Relaxed surfaces of ScS (P63/mmc)

Miller indices refer to the conventional cell with roughly a = 3.5 Å, c = 6.4 Å. A slab's termination, or an adsorbate's site, needn't be the most stable one. Unless it was free, the lattice is the bulk crystal's, which may come from another functional.

A (10-10) slab (6 S and 6 Sc atoms), relaxed in r2SCAN:
12
Lattice="3.6226 0 0 0 6.3471 0 0 0 23.2661" pbc="T T F"
S 0 4.76 7.514
Sc 1.811 3.256 8.562
Sc 1.811 6.265 8.562
S 0 1.587 9.501
S 1.811 4.76 10.627
Sc 0 0 11.633
Sc 0 3.174 11.633
S 1.811 1.587 12.639
S 0 4.76 13.766
Sc 1.811 0.083 14.705
Sc 1.811 3.091 14.705
S 0 1.587 15.752

A (10-10) slab with H added as an adsorbate (1 H, 12 S and 12 Sc atoms), relaxed in r2SCAN with the first 14 atoms held:
25
Lattice="-7.2453 0 0 -3.6226 -6.3471 0 0 0 23.2661" pbc="T T F"
S -7.245 -1.587 6.264
S -3.623 -1.587 6.264
Sc -5.434 -3.091 7.312
Sc -1.811 -3.091 7.312
Sc -5.434 -0.083 7.312
Sc -1.811 -0.083 7.312
S -7.245 -4.76 8.251
S -3.623 -4.76 8.251
S -5.434 -1.587 9.377
S -1.811 -1.587 9.377
Sc -7.245 -3.174 10.383
Sc -3.623 -3.174 10.383
Sc -3.623 0 10.383
Sc 0 0 10.383
S -5.434 -4.772 11.419
S -9.057 -4.749 11.419
S -7.221 -1.587 12.503
S -3.647 -1.587 12.503
Sc -9.057 -6.231 13.455
Sc -5.434 -3.29 13.455
Sc -1.811 -3.15 13.589
Sc -1.811 -0.024 13.589
S -7.245 -4.76 14.506
S -3.622 -4.76 14.506
H -1.811 -1.587 14.828

A (10-10) slab with NH2 added as an adsorbate (2 H, 1 N, 12 S and 12 Sc atoms), relaxed in r2SCAN with the first 14 atoms held:
27
Lattice="-7.2453 0 0 -3.6226 -6.3471 0 0 0 23.2661" pbc="T T F"
S -7.245 -1.587 6.264
S -3.623 -1.587 6.264
Sc -5.434 -3.091 7.312
Sc -1.811 -3.091 7.312
Sc -5.434 -0.083 7.312
Sc -1.811 -0.083 7.312
S -7.245 -4.76 8.251
S -3.623 -4.76 8.251
S -5.434 -1.587 9.377
S -1.811 -1.587 9.377
Sc -7.245 -3.174 10.383
Sc -3.623 -3.174 10.383
Sc -3.623 0 10.383
Sc 0 0 10.383
S -9.057 -4.769 11.425
S -5.434 -4.752 11.425
S -7.264 -1.587 12.514
S -3.604 -1.587 12.515
Sc -5.434 -6.243 13.461
Sc -9.057 -3.278 13.461
Sc -5.435 -3.157 13.635
Sc -5.434 -0.017 13.635
S -7.246 -4.76 14.53
S -3.623 -4.76 14.53
N -5.433 -1.587 15.167
H -6.235 -1.584 15.791
H -4.626 -1.584 15.785
